Relaxed structures from a DFT study of an adatom of Sn on free-standing monolayer h-BN

They can include metastable forms and reference structures, such as a clean host or a free molecule. Learned potentials proposed many of the starting structures, and made any amorphous part.

A slab (B81N81Sn, charge +1, net moment 1 μB), relaxed in HSE06:
163
Lattice="22.4557 0 0 -11.2278 19.4472 0 0 0 16" pbc="T T F"
B 4.998 0.002 6.733
B 7.488 0.002 6.711
B 9.981 0.001 6.701
B 12.473 0.001 6.705
B 14.965 0.002 6.727
N 7.485 1.442 6.728
N 9.98 1.441 6.706
N 12.475 1.441 6.698
N 14.969 1.441 6.706
N 17.464 1.442 6.736
B 8.735 2.163 6.721
B 11.227 2.162 6.701
B 13.718 2.163 6.695
B 16.209 2.165 6.708
B 18.696 2.171 6.747
N 8.733 3.602 6.732
N 11.227 3.602 6.703
N 13.722 3.602 6.688
N 16.216 3.602 6.692
N 18.711 3.602 6.734
B 9.981 4.323 6.719
B 12.473 4.323 6.694
B 14.965 4.325 6.686
B 17.457 4.327 6.705
N 9.98 5.763 6.727
N 12.475 5.763 6.698
N 14.969 5.763 6.685
N 17.464 5.763 6.7
B 8.734 6.483 6.749
B 11.227 6.483 6.716
B 13.72 6.484 6.692
B 16.214 6.485 6.689
B 18.709 6.486 6.72
N -3.743 7.922 6.712
N 11.228 7.923 6.726
N 13.722 7.923 6.698
N 16.217 7.923 6.69
B -4.992 8.644 6.697
B -2.496 8.644 6.728
B 9.981 8.642 6.748
B 12.474 8.642 6.716
B 14.969 8.643 6.694
N -4.991 10.083 6.694
N -2.495 10.082 6.716
N 12.475 10.083 6.728
N 14.97 10.084 6.699
B -6.238 10.803 6.694
B -3.743 10.804 6.7
B -1.247 10.804 6.727
B 13.722 10.801 6.715
N -6.239 12.244 6.694
N -3.743 12.244 6.693
N -1.247 12.244 6.715
N 1.248 12.244 6.748
N 13.722 12.244 6.723
B -7.485 12.961 6.706
B -4.99 12.964 6.689
B -2.495 12.964 6.699
B 0 12.965 6.726
N -7.487 14.405 6.706
N -4.991 14.406 6.685
N -2.495 14.406 6.693
N 0.001 14.405 6.718
B -8.731 15.118 6.731
B -6.236 15.123 6.69
B -3.742 15.125 6.686
B -1.247 15.126 6.701
B 1.248 15.126 6.731
N -8.735 16.565 6.723
N -6.24 16.567 6.688
N -3.744 16.567 6.687
N -1.247 16.567 6.698
N 1.249 16.567 6.723
B -7.481 17.284 6.704
B -4.988 17.286 6.692
B -2.494 17.287 6.693
B 0 17.287 6.706
B 2.494 17.287 6.735
N -9.977 18.725 6.739
N -7.486 18.729 6.724
N -4.991 18.728 6.709
N -2.495 18.728 6.7
N 0 18.728 6.702
N 2.496 18.728 6.72
B 2.51 0.001 6.765
B 17.454 0.004 6.777
N 4.99 1.442 6.769
N 19.956 1.443 6.803
B 3.754 2.166 6.823
B 6.243 2.164 6.757
N -1.249 3.6 6.849
N 3.744 3.601 6.846
N 6.239 3.602 6.777
B 4.997 4.325 6.811
B 7.489 4.324 6.757
B 19.952 4.329 6.773
N -2.496 5.76 6.756
N 0 5.759 6.834
N 2.496 5.761 6.844
N 4.991 5.762 6.81
N 7.486 5.762 6.766
B -1.249 6.485 6.783
B 1.25 6.486 6.828
B 3.747 6.485 6.819
B 6.241 6.484 6.787
N -1.247 7.92 6.76
N 1.248 7.921 6.799
N 3.743 7.922 6.804
N 6.238 7.923 6.787
N 8.733 7.923 6.758
B 0 8.644 6.771
B 2.497 8.644 6.795
B 4.992 8.644 6.794
B 7.487 8.642 6.776
N 0 10.082 6.751
N 2.496 10.083 6.779
N 4.991 10.083 6.791
N 7.486 10.083 6.786
N 9.98 10.083 6.764
B 1.248 10.804 6.759
B 3.744 10.803 6.783
B 6.239 10.802 6.794
B 8.733 10.8 6.786
B 11.228 10.8 6.754
N 3.744 12.244 6.78
N 6.239 12.244 6.805
N 8.734 12.244 6.809
N 11.228 12.244 6.774
B 2.495 12.964 6.761
B 4.99 12.963 6.796
B 7.485 12.959 6.82
B 9.981 12.957 6.809
B 12.476 12.958 6.753
N 2.497 14.406 6.755
N 4.992 14.406 6.803
N 7.487 14.405 6.846
N 9.981 14.404 6.845
N 12.474 14.405 6.766
B 3.742 15.125 6.775
B 6.236 15.122 6.832
B 11.229 15.113 6.821
N 3.745 16.567 6.766
N 6.241 16.568 6.838
B -9.974 17.273 6.764
B 4.987 17.286 6.789
N 4.991 18.728 6.762
B 19.934 0.01 6.887
N 2.494 1.44 6.858
B 1.273 2.174 6.946
B 21.186 2.179 6.886
N 1.248 3.599 6.921
B 0.002 4.329 6.873
B 2.505 4.328 6.87
B 8.732 15.114 6.871
N 8.735 16.567 6.923
N 11.228 16.567 6.857
B 7.479 17.281 6.877
B 9.981 17.258 6.946
N 7.486 18.729 6.852
B -11.199 19.43 6.864
N -0.006 1.431 7.053
N 9.986 18.737 7.053
Sn 21.744 0.412 9.315

A slab (B81N81Sn, net moment 2 μB), relaxed in HSE06:
163
Lattice="22.4557 0 0 -11.2278 19.4472 0 0 0 16" pbc="T T F"
B 7.486 0 6.522
B 9.981 0 6.52
B 12.475 0 6.522
B 14.97 0 6.518
B 17.465 0 6.518
B 19.958 0.001 6.546
N 4.991 1.441 6.542
N 7.486 1.441 6.521
N 9.98 1.44 6.521
N 12.475 1.44 6.524
N 14.97 1.44 6.519
N 17.465 1.441 6.517
N 19.96 1.441 6.537
B -1.25 2.162 6.546
B 3.745 2.162 6.55
B 6.239 2.161 6.527
B 8.733 2.161 6.521
B 11.228 2.161 6.524
B 13.723 2.161 6.524
B 16.218 2.161 6.518
B 18.712 2.161 6.523
N -1.248 3.601 6.524
N 1.248 3.601 6.538
N 3.743 3.601 6.527
N 6.238 3.601 6.52
N 8.733 3.601 6.522
N 11.228 3.601 6.527
N 13.723 3.601 6.527
N 16.218 3.601 6.52
N 18.713 3.601 6.517
B -2.496 4.322 6.518
B 0 4.322 6.527
B 2.495 4.322 6.528
B 4.991 4.322 6.521
B 7.486 4.322 6.521
B 9.981 4.322 6.526
B 12.475 4.322 6.529
B 14.97 4.322 6.525
B 17.465 4.322 6.518
N -2.495 5.762 6.515
N 0 5.762 6.518
N 2.495 5.762 6.519
N 4.99 5.762 6.518
N 7.485 5.762 6.522
N 9.98 5.762 6.528
N 12.475 5.762 6.53
N 14.971 5.762 6.526
N 17.466 5.762 6.519
B -3.743 6.482 6.518
B -1.248 6.482 6.517
B 1.248 6.482 6.52
B 3.743 6.482 6.519
B 6.238 6.482 6.52
B 8.733 6.482 6.525
B 11.228 6.482 6.529
B 13.723 6.482 6.529
B 16.218 6.482 6.523
N -3.743 7.923 6.52
N -1.247 7.923 6.52
N 1.248 7.923 6.522
N 3.743 7.923 6.522
N 6.238 7.923 6.522
N 8.733 7.923 6.525
N 11.228 7.923 6.528
N 13.723 7.923 6.527
N 16.218 7.923 6.523
B -4.99 8.643 6.521
B -2.495 8.643 6.521
B 0 8.643 6.523
B 2.495 8.643 6.524
B 4.99 8.643 6.523
B 7.485 8.643 6.523
B 9.98 8.643 6.525
B 12.475 8.643 6.526
B 14.971 8.643 6.524
N -4.99 10.084 6.52
N -2.495 10.084 6.524
N 0 10.084 6.528
N 2.495 10.084 6.528
N 4.99 10.084 6.525
N 7.485 10.084 6.522
N 9.98 10.084 6.521
N 12.475 10.084 6.522
N 14.971 10.084 6.52
B -6.238 10.804 6.519
B -3.743 10.804 6.522
B -1.247 10.804 6.527
B 1.248 10.804 6.53
B 3.743 10.804 6.528
B 6.238 10.804 6.523
B 8.733 10.804 6.52
B 11.228 10.804 6.52
B 13.723 10.804 6.52
N -6.238 12.244 6.517
N -3.743 12.245 6.521
N -1.248 12.244 6.528
N 1.248 12.244 6.531
N 3.743 12.244 6.528
N 6.238 12.245 6.521
N 8.733 12.244 6.517
N 11.228 12.244 6.52
N 13.723 12.244 6.52
B -7.485 12.964 6.521
B -4.99 12.965 6.519
B -2.495 12.965 6.524
B 0 12.965 6.53
B 2.495 12.965 6.53
B 4.99 12.965 6.524
B 7.485 12.965 6.519
B 9.98 12.964 6.52
B 12.475 12.964 6.526
N -7.485 14.405 6.528
N -4.99 14.405 6.52
N -2.495 14.405 6.522
N 0 14.405 6.528
N 2.495 14.405 6.528
N 4.991 14.405 6.522
N 7.486 14.405 6.519
N 9.981 14.405 6.526
N 12.475 14.405 6.541
B -6.238 15.125 6.531
B -3.743 15.126 6.521
B -1.248 15.126 6.524
B 1.248 15.126 6.527
B 3.743 15.126 6.524
B 6.238 15.126 6.52
B 8.733 15.125 6.528
B 11.228 15.123 6.549
N -6.238 16.566 6.542
N -3.743 16.566 6.521
N -1.248 16.566 6.521
N 1.248 16.566 6.524
N 3.743 16.566 6.52
N 6.238 16.566 6.518
N 8.733 16.566 6.537
B -4.99 17.287 6.531
B -2.495 17.286 6.52
B 0 17.286 6.522
B 2.495 17.286 6.522
B 4.99 17.286 6.518
B 7.485 17.287 6.527
N -4.99 18.727 6.529
N -2.495 18.727 6.518
N 0 18.727 6.521
N 2.495 18.727 6.521
N 4.99 18.727 6.516
N 7.485 18.727 6.524
B 4.993 0.001 6.552
N -0.001 1.441 6.582
N 2.496 1.441 6.585
B 1.248 2.163 6.574
B -8.732 15.123 6.551
N -8.732 16.565 6.588
N 11.227 16.565 6.585
B -7.483 17.285 6.579
B 9.979 17.285 6.574
N -7.484 18.727 6.588
N 9.979 18.727 6.582
B 2.508 0.008 6.658
B 22.443 0.008 6.655
B 12.475 17.271 6.658
N -9.98 18.727 6.77
Sn -9.984 18.729 9.485

A slab (B81N81Sn, charge -1, net moment 3 μB), relaxed in r2SCAN+rVV10:
163
Lattice="22.4948 0 0 -11.2474 19.4811 0 0 0 16" pbc="T T F"
B 0 -0.001 6.212
B 2.493 -0.002 6.229
B 20.002 -0.002 6.235
N 0 1.445 6.172
N 2.5 1.443 6.23
N 19.996 1.443 6.237
B -1.245 2.16 6.235
B 1.246 2.159 6.233
N 11.247 16.595 6.229
B -10 17.322 6.229
B 10 17.322 6.232
N -9.995 18.758 6.163
N 9.995 18.758 6.17
B 4.993 -0.002 6.315
B 17.502 -0.002 6.32
N 4.998 1.442 6.316
N 17.497 1.442 6.323
B 3.742 2.16 6.293
B 18.753 2.16 6.299
N -1.249 3.608 6.272
N 1.25 3.608 6.27
N 3.748 3.607 6.317
N 18.747 3.607 6.322
B -2.495 4.325 6.319
B 0 4.324 6.297
B 2.495 4.325 6.316
N 0 5.772 6.337
N 2.499 5.772 6.349
N -7.498 14.431 6.35
N 9.998 14.431 6.317
N 12.497 14.431 6.316
B -8.75 15.158 6.315
B 8.75 15.158 6.316
B 11.248 15.16 6.292
N -8.747 16.595 6.265
N -6.248 16.595 6.335
N 6.249 16.595 6.338
N 8.748 16.595 6.269
B -7.503 17.319 6.293
B 7.503 17.319 6.297
N -7.498 18.759 6.266
N 7.498 18.759 6.272
B 7.495 -0.001 6.38
B 9.996 -0.001 6.416
B 12.498 -0.001 6.417
B 15 -0.001 6.384
N 7.497 1.442 6.382
N 9.997 1.442 6.418
N 12.498 1.442 6.419
N 14.997 1.442 6.386
B 6.243 2.162 6.36
B 8.745 2.163 6.407
B 11.247 2.163 6.425
B 13.75 2.163 6.41
B 16.252 2.162 6.365
N 6.248 3.607 6.372
N 8.747 3.607 6.414
N 11.247 3.607 6.43
N 13.748 3.607 6.417
N 16.247 3.607 6.378
B 4.994 4.326 6.359
B 7.495 4.327 6.402
B 9.997 4.328 6.429
B 12.498 4.328 6.43
B 15 4.327 6.407
B 17.501 4.326 6.365
N -2.499 5.772 6.353
N 4.998 5.772 6.38
N 7.497 5.772 6.412
N 9.997 5.772 6.433
N 12.497 5.772 6.435
N 14.997 5.772 6.417
N 17.497 5.772 6.385
B -3.746 6.491 6.383
B -1.248 6.49 6.362
B 1.249 6.49 6.36
B 3.746 6.491 6.378
B 6.246 6.492 6.405
B 8.746 6.493 6.427
B 11.247 6.494 6.437
B 13.748 6.493 6.43
B 16.249 6.492 6.409
N -3.748 7.937 6.403
N -1.249 7.937 6.391
N 1.25 7.937 6.389
N 3.749 7.937 6.399
N 6.248 7.937 6.414
N 8.748 7.937 6.427
N 11.247 7.937 6.433
N 13.747 7.937 6.43
N 16.247 7.937 6.418
B -4.997 8.658 6.416
B -2.498 8.657 6.407
B 0 8.657 6.401
B 2.498 8.657 6.404
B 4.997 8.658 6.412
B 7.497 8.659 6.421
B 9.997 8.66 6.427
B 12.498 8.66 6.429
B 14.998 8.659 6.425
N -4.998 10.101 6.42
N -2.499 10.101 6.42
N 0 10.101 6.419
N 2.499 10.101 6.418
N 4.998 10.101 6.417
N 7.498 10.102 6.414
N 9.998 10.102 6.413
N 12.497 10.102 6.414
N 14.997 10.102 6.417
B -6.248 10.824 6.415
B -3.749 10.823 6.422
B -1.25 10.822 6.426
B 1.25 10.822 6.425
B 3.749 10.823 6.42
B 6.248 10.824 6.413
B 8.748 10.826 6.405
B 11.247 10.827 6.402
B 13.747 10.826 6.407
N -6.248 12.266 6.402
N -3.749 12.266 6.42
N -1.25 12.266 6.431
N 1.25 12.266 6.431
N 3.749 12.266 6.419
N 6.248 12.266 6.4
N 8.748 12.267 6.381
N 11.247 12.267 6.372
N 13.747 12.267 6.382
B -7.499 12.991 6.38
B -5 12.989 6.406
B -2.5 12.988 6.426
B 0 12.987 6.433
B 2.5 12.988 6.425
B 5 12.989 6.405
B 7.499 12.991 6.38
B 9.998 12.993 6.36
B 12.497 12.993 6.36
N -4.999 14.431 6.39
N -2.499 14.43 6.421
N 0 14.43 6.432
N 2.499 14.43 6.421
N 4.999 14.431 6.391
N 7.498 14.431 6.351
B -6.251 15.155 6.361
B -3.751 15.153 6.403
B -1.25 15.152 6.427
B 1.25 15.152 6.427
B 3.751 15.153 6.403
B 6.251 15.155 6.362
N -3.749 16.595 6.391
N -1.25 16.595 6.421
N 1.25 16.595 6.422
N 3.749 16.595 6.393
B -5.002 17.317 6.361
B -2.501 17.316 6.407
B 0 17.316 6.424
B 2.501 17.316 6.408
B 5.002 17.317 6.364
N -4.999 18.759 6.35
N -2.5 18.759 6.402
N 0 18.759 6.421
N 2.5 18.759 6.405
N 4.999 18.759 6.354
Sn -11.178 19.398 9.837

A slab (B81N81Sn, charge -1, net moment 1 μB), relaxed in r2SCAN+rVV10:
163
Lattice="22.4948 0 0 -11.2474 19.4811 0 0 0 16" pbc="T T F"
B -0.002 0.001 6.238
B 20 -0.001 6.245
N -0.001 1.445 6.173
N 2.498 1.442 6.241
N 19.994 1.442 6.232
B -1.247 2.16 6.232
B 1.243 2.16 6.235
N -9.997 18.758 6.201
N 9.994 18.757 6.194
B 2.491 -0.001 6.251
B 4.992 -0.001 6.314
B 17.5 -0.001 6.31
N 4.997 1.442 6.312
N 14.996 1.442 6.349
N 17.495 1.442 6.306
B 3.74 2.16 6.291
B 6.242 2.162 6.339
B 16.25 2.162 6.335
B 18.751 2.16 6.285
N -1.251 3.608 6.256
N 1.248 3.608 6.259
N 3.747 3.607 6.305
N 6.246 3.607 6.343
N 16.246 3.606 6.339
N 18.745 3.607 6.299
B -2.497 4.324 6.298
B -0.002 4.323 6.282
B 2.493 4.324 6.301
B 4.992 4.325 6.335
B 17.499 4.325 6.331
N -2.5 5.772 6.323
N -0.002 5.772 6.313
N 2.497 5.772 6.325
N 4.996 5.771 6.347
N 17.495 5.771 6.344
B -3.748 6.49 6.344
B -1.25 6.49 6.332
B 1.247 6.49 6.333
B 3.744 6.49 6.347
N 11.246 12.266 6.35
B 9.996 12.992 6.344
B 12.495 12.992 6.344
N -7.499 14.43 6.34
N 7.496 14.43 6.339
N 9.996 14.431 6.319
N 12.496 14.431 6.32
B -8.751 15.157 6.319
B -6.252 15.154 6.347
B 6.249 15.154 6.345
B 8.748 15.157 6.317
B 11.246 15.159 6.304
N -8.749 16.595 6.285
N -6.25 16.594 6.332
N 6.247 16.594 6.329
N 8.746 16.595 6.281
N 11.246 16.595 6.258
B -10.001 17.323 6.256
B -7.504 17.319 6.304
B -5.003 17.317 6.346
B 5 17.317 6.344
B 7.501 17.319 6.3
B 9.998 17.323 6.252
N -7.5 18.759 6.281
N -5.001 18.759 6.338
N 4.998 18.759 6.334
N 7.497 18.759 6.275
B 7.493 -0.002 6.354
B 9.995 -0.001 6.371
B 12.497 -0.001 6.371
B 14.999 -0.002 6.352
N 7.496 1.442 6.352
N 9.996 1.442 6.369
N 12.496 1.442 6.368
B 8.744 2.163 6.364
B 11.246 2.163 6.371
B 13.748 2.162 6.362
N 8.746 3.607 6.365
N 11.246 3.607 6.371
N 13.746 3.607 6.363
B 7.493 4.327 6.359
B 9.995 4.327 6.371
B 12.497 4.327 6.37
B 14.998 4.327 6.356
N 7.496 5.771 6.364
N 9.996 5.771 6.371
N 12.496 5.771 6.371
N 14.996 5.771 6.361
B 6.244 6.492 6.361
B 8.745 6.493 6.371
B 11.246 6.493 6.373
B 13.747 6.493 6.369
B 16.248 6.491 6.359
N -3.75 7.936 6.357
N -1.251 7.937 6.351
N 1.248 7.937 6.352
N 3.747 7.936 6.36
N 6.246 7.936 6.367
N 8.746 7.936 6.371
N 11.246 7.936 6.372
N 13.746 7.936 6.37
N 16.245 7.936 6.365
B -4.999 8.657 6.366
B -2.5 8.656 6.362
B -0.002 8.656 6.36
B 2.497 8.656 6.363
B 4.996 8.657 6.368
B 7.496 8.658 6.371
B 9.996 8.659 6.372
B 12.496 8.659 6.371
B 14.996 8.658 6.37
N -5 10.101 6.37
N -2.501 10.101 6.371
N -0.002 10.101 6.371
N 2.498 10.101 6.372
N 4.997 10.101 6.372
N 7.496 10.101 6.37
N 9.996 10.101 6.367
N 12.496 10.101 6.367
N 14.995 10.101 6.369
B -6.25 10.823 6.37
B -3.75 10.822 6.374
B -1.251 10.822 6.375
B 1.248 10.822 6.376
B 3.747 10.822 6.375
B 6.247 10.824 6.371
B 8.746 10.825 6.366
B 11.246 10.826 6.363
B 13.746 10.825 6.365
N -6.25 12.266 6.366
N -3.75 12.266 6.374
N -1.251 12.265 6.379
N 1.248 12.265 6.379
N 3.747 12.266 6.375
N 6.247 12.266 6.366
N 8.746 12.266 6.355
N 13.746 12.266 6.355
B -7.5 12.99 6.356
B -5.001 12.988 6.369
B -2.501 12.987 6.378
B -0.002 12.987 6.381
B 2.498 12.987 6.378
B 4.998 12.988 6.369
B 7.497 12.99 6.356
N -5 14.43 6.362
N -2.501 14.43 6.376
N -0.002 14.43 6.381
N 2.498 14.43 6.376
N 4.997 14.43 6.361
B -3.752 15.152 6.369
B -1.252 15.152 6.379
B 1.249 15.152 6.379
B 3.749 15.152 6.368
N -3.75 16.594 6.362
N -1.251 16.594 6.376
N 1.248 16.594 6.376
N 3.747 16.594 6.361
B -2.502 17.316 6.37
B -0.001 17.316 6.377
B 2.499 17.316 6.369
N -2.501 18.758 6.366
N -0.001 18.759 6.374
N 2.498 18.758 6.364
Sn -0.081 0.346 9.827

A slab (B81N81Sn, charge -1, net moment 3 μB), relaxed in HSE06:
163
Lattice="22.4557 0 0 -11.2278 19.4472 0 0 0 16" pbc="T T F"
N 0 1.442 6.046
N -9.979 18.726 6.039
N 9.979 18.726 6.042
B 0 0 6.08
B 2.489 -0.001 6.077
B 4.985 -0.001 6.101
B 7.482 -0.001 6.108
B 9.979 -0.001 6.107
B 12.476 -0.001 6.107
B 14.974 -0.001 6.108
B 17.471 -0.001 6.102
B 19.967 -0.001 6.079
N 2.495 1.44 6.073
N 4.99 1.44 6.098
N 7.485 1.44 6.103
N 9.98 1.44 6.101
N 12.476 1.44 6.1
N 14.971 1.44 6.102
N 17.466 1.44 6.097
N 19.961 1.44 6.074
B -1.244 2.156 6.082
B 1.244 2.156 6.082
B 3.737 2.157 6.097
B 6.233 2.158 6.104
B 8.731 2.159 6.102
B 11.228 2.16 6.099
B 13.725 2.159 6.101
B 16.222 2.159 6.103
B 18.719 2.157 6.096
N -1.247 3.601 6.092
N 1.247 3.601 6.092
N 3.742 3.601 6.102
N 6.237 3.601 6.103
N 8.732 3.601 6.098
N 11.228 3.601 6.094
N 13.723 3.601 6.095
N 16.219 3.601 6.1
N 18.714 3.601 6.099
B -2.491 4.318 6.106
B 0 4.317 6.105
B 2.492 4.318 6.108
B 4.986 4.319 6.108
B 7.483 4.32 6.102
B 9.979 4.321 6.095
B 12.476 4.321 6.094
B 14.973 4.32 6.099
B 17.47 4.319 6.105
N -2.494 5.762 6.111
N 0 5.762 6.114
N 2.495 5.762 6.114
N 4.99 5.762 6.11
N 7.485 5.762 6.101
N 9.98 5.762 6.092
N 12.476 5.762 6.091
N 14.971 5.762 6.096
N 17.466 5.762 6.105
B -3.74 6.48 6.112
B -1.246 6.48 6.118
B 1.247 6.48 6.12
B 3.74 6.48 6.117
B 6.236 6.481 6.109
B 8.732 6.482 6.098
B 11.228 6.482 6.092
B 13.724 6.482 6.095
B 16.22 6.481 6.103
N -3.742 7.923 6.113
N -1.247 7.923 6.12
N 1.247 7.923 6.122
N 3.742 7.923 6.118
N 6.237 7.923 6.109
N 8.733 7.923 6.098
N 11.228 7.923 6.092
N 13.723 7.923 6.094
N 16.219 7.923 6.103
B -4.989 8.643 6.11
B -2.494 8.642 6.119
B 0 8.642 6.123
B 2.494 8.642 6.123
B 4.989 8.643 6.116
B 7.484 8.644 6.106
B 9.98 8.644 6.097
B 12.476 8.644 6.095
B 14.972 8.644 6.101
N -4.99 10.084 6.11
N -2.495 10.084 6.118
N 0 10.084 6.122
N 2.495 10.084 6.122
N 4.99 10.084 6.117
N 7.485 10.084 6.108
N 9.98 10.084 6.099
N 12.476 10.084 6.097
N 14.971 10.084 6.102
B -6.237 10.805 6.108
B -3.742 10.804 6.116
B -1.247 10.804 6.121
B 1.248 10.804 6.123
B 3.742 10.804 6.121
B 6.238 10.805 6.115
B 8.733 10.807 6.106
B 11.228 10.807 6.1
B 13.723 10.807 6.102
N -6.237 12.245 6.108
N -3.742 12.245 6.115
N -1.247 12.245 6.119
N 1.248 12.245 6.121
N 3.742 12.245 6.12
N 6.237 12.245 6.115
N 8.733 12.245 6.106
N 11.228 12.245 6.1
N 13.723 12.245 6.102
B -7.486 12.968 6.107
B -4.991 12.966 6.113
B -2.495 12.965 6.118
B 0 12.965 6.12
B 2.495 12.965 6.121
B 4.991 12.966 6.119
B 7.486 12.968 6.112
B 9.981 12.97 6.104
B 12.475 12.97 6.102
N -7.485 14.406 6.104
N -4.989 14.405 6.112
N -2.495 14.405 6.115
N 0 14.405 6.117
N 2.495 14.405 6.118
N 4.99 14.405 6.117
N 7.485 14.406 6.109
N 9.98 14.406 6.096
N 12.476 14.406 6.094
B -8.734 15.131 6.099
B -6.239 15.128 6.109
B -3.744 15.126 6.115
B -1.248 15.126 6.117
B 1.248 15.126 6.118
B 3.744 15.126 6.118
B 6.24 15.128 6.114
B 8.735 15.131 6.102
B 11.228 15.133 6.093
N -8.732 16.566 6.082
N -6.237 16.566 6.103
N -3.742 16.566 6.111
N -1.247 16.566 6.113
N 1.248 16.566 6.114
N 3.742 16.566 6.114
N 6.237 16.566 6.107
N 8.733 16.566 6.086
N 11.228 16.566 6.068
B -9.982 17.292 6.076
B -7.489 17.289 6.096
B -4.993 17.287 6.109
B -2.496 17.286 6.112
B 0 17.286 6.113
B 2.497 17.286 6.114
B 4.993 17.287 6.112
B 7.489 17.288 6.1
B 9.983 17.292 6.078
N -7.485 18.727 6.084
N -4.99 18.726 6.105
N -2.495 18.726 6.108
N 0 18.726 6.107
N 2.495 18.726 6.109
N 4.99 18.726 6.106
N 7.485 18.727 6.087
Sn -11.171 19.369 9.961

A slab (B81N81Sn, charge -2, net moment 2 μB), relaxed in r2SCAN+rVV10:
163
Lattice="22.4948 0 0 -11.2474 19.4811 0 0 0 16" pbc="T T F"
N 0 1.444 6.116
N -9.996 18.759 6.117
N 9.997 18.759 6.116
B 0 0 6.156
B 2.494 -0.001 6.159
B 4.994 -0.001 6.193
B 7.496 -0.001 6.21
B 9.997 -0.001 6.217
B 12.499 -0.001 6.219
B 15 -0.001 6.216
B 17.502 -0.001 6.199
B 20.002 -0.001 6.162
N 2.5 1.443 6.154
N 4.999 1.442 6.191
N 7.498 1.442 6.208
N 9.998 1.442 6.215
N 12.498 1.442 6.217
N 14.998 1.442 6.214
N 17.497 1.442 6.197
N 19.996 1.443 6.157
B -1.246 2.16 6.162
B 1.246 2.16 6.16
B 3.744 2.161 6.185
B 6.245 2.162 6.204
B 8.747 2.163 6.213
B 11.248 2.163 6.217
B 13.749 2.163 6.217
B 16.251 2.162 6.21
B 18.752 2.161 6.19
N -1.249 3.607 6.178
N 1.25 3.607 6.176
N 3.749 3.607 6.192
N 6.248 3.607 6.205
N 8.748 3.607 6.212
N 11.248 3.607 6.216
N 13.748 3.607 6.216
N 16.247 3.607 6.211
N 18.747 3.607 6.197
B -2.495 4.325 6.199
B 0 4.324 6.192
B 2.496 4.325 6.196
B 4.995 4.326 6.205
B 7.496 4.327 6.211
B 9.997 4.328 6.215
B 12.498 4.328 6.216
B 15 4.327 6.215
B 17.5 4.326 6.21
N -2.498 5.772 6.209
N 0 5.772 6.205
N 2.499 5.772 6.207
N 4.999 5.772 6.21
N 7.498 5.772 6.213
N 9.998 5.772 6.215
N 12.498 5.772 6.216
N 14.998 5.772 6.216
N 17.497 5.772 6.214
B -3.746 6.492 6.216
B -1.248 6.491 6.213
B 1.249 6.491 6.212
B 3.747 6.492 6.213
B 6.247 6.492 6.214
B 8.747 6.493 6.215
B 11.248 6.493 6.216
B 13.748 6.493 6.217
B 16.249 6.492 6.217
N -3.748 7.937 6.219
N -1.249 7.937 6.219
N 1.25 7.937 6.218
N 3.749 7.937 6.217
N 6.249 7.937 6.216
N 8.748 7.937 6.215
N 11.248 7.937 6.215
N 13.748 7.937 6.216
N 16.247 7.937 6.218
B -4.997 8.658 6.22
B -2.498 8.657 6.221
B 0 8.657 6.221
B 2.499 8.657 6.22
B 4.998 8.658 6.219
B 7.498 8.659 6.216
B 9.998 8.659 6.215
B 12.498 8.659 6.215
B 14.998 8.658 6.217
N -4.998 10.101 6.219
N -2.499 10.101 6.222
N 0 10.101 6.223
N 2.5 10.101 6.222
N 4.999 10.101 6.22
N 7.498 10.102 6.216
N 9.998 10.102 6.213
N 12.498 10.102 6.213
N 14.997 10.101 6.216
B -6.248 10.824 6.217
B -3.748 10.823 6.221
B -1.249 10.822 6.223
B 1.25 10.822 6.224
B 3.749 10.823 6.222
B 6.249 10.824 6.219
B 8.748 10.825 6.214
B 11.248 10.825 6.212
B 13.747 10.825 6.213
N -6.248 12.266 6.214
N -3.748 12.266 6.22
N -1.249 12.266 6.223
N 1.25 12.266 6.224
N 3.749 12.266 6.222
N 6.249 12.266 6.217
N 8.748 12.266 6.21
N 11.248 12.267 6.206
N 13.748 12.266 6.208
B -7.498 12.99 6.21
B -4.999 12.988 6.217
B -2.499 12.987 6.221
B 0 12.987 6.224
B 2.5 12.987 6.224
B 5 12.988 6.22
B 7.499 12.99 6.213
B 9.998 12.992 6.205
B 12.497 12.992 6.204
N -7.497 14.431 6.202
N -4.998 14.43 6.213
N -2.499 14.43 6.22
N 0 14.43 6.223
N 2.5 14.43 6.223
N 4.999 14.43 6.218
N 7.498 14.431 6.207
N 9.998 14.431 6.193
N 12.498 14.431 6.191
B -8.749 15.157 6.193
B -6.25 15.154 6.207
B -3.75 15.152 6.216
B -1.249 15.152 6.221
B 1.25 15.152 6.223
B 3.751 15.152 6.221
B 6.251 15.154 6.212
B 8.75 15.157 6.197
B 11.248 15.159 6.185
N -8.747 16.595 6.173
N -6.248 16.595 6.199
N -3.748 16.594 6.213
N -1.249 16.594 6.219
N 1.25 16.594 6.222
N 3.749 16.594 6.219
N 6.249 16.595 6.205
N 8.748 16.595 6.176
N 11.248 16.595 6.154
B -9.999 17.322 6.159
B -7.502 17.318 6.187
B -5.001 17.317 6.207
B -2.5 17.316 6.216
B 0.001 17.316 6.221
B 2.501 17.316 6.221
B 5.002 17.317 6.213
B 7.503 17.319 6.192
B 10 17.322 6.16
N -7.498 18.759 6.172
N -4.999 18.759 6.202
N -2.499 18.759 6.214
N 0 18.759 6.219
N 2.5 18.759 6.219
N 5 18.759 6.209
N 7.499 18.759 6.178
Sn 22.443 0.025 9.884
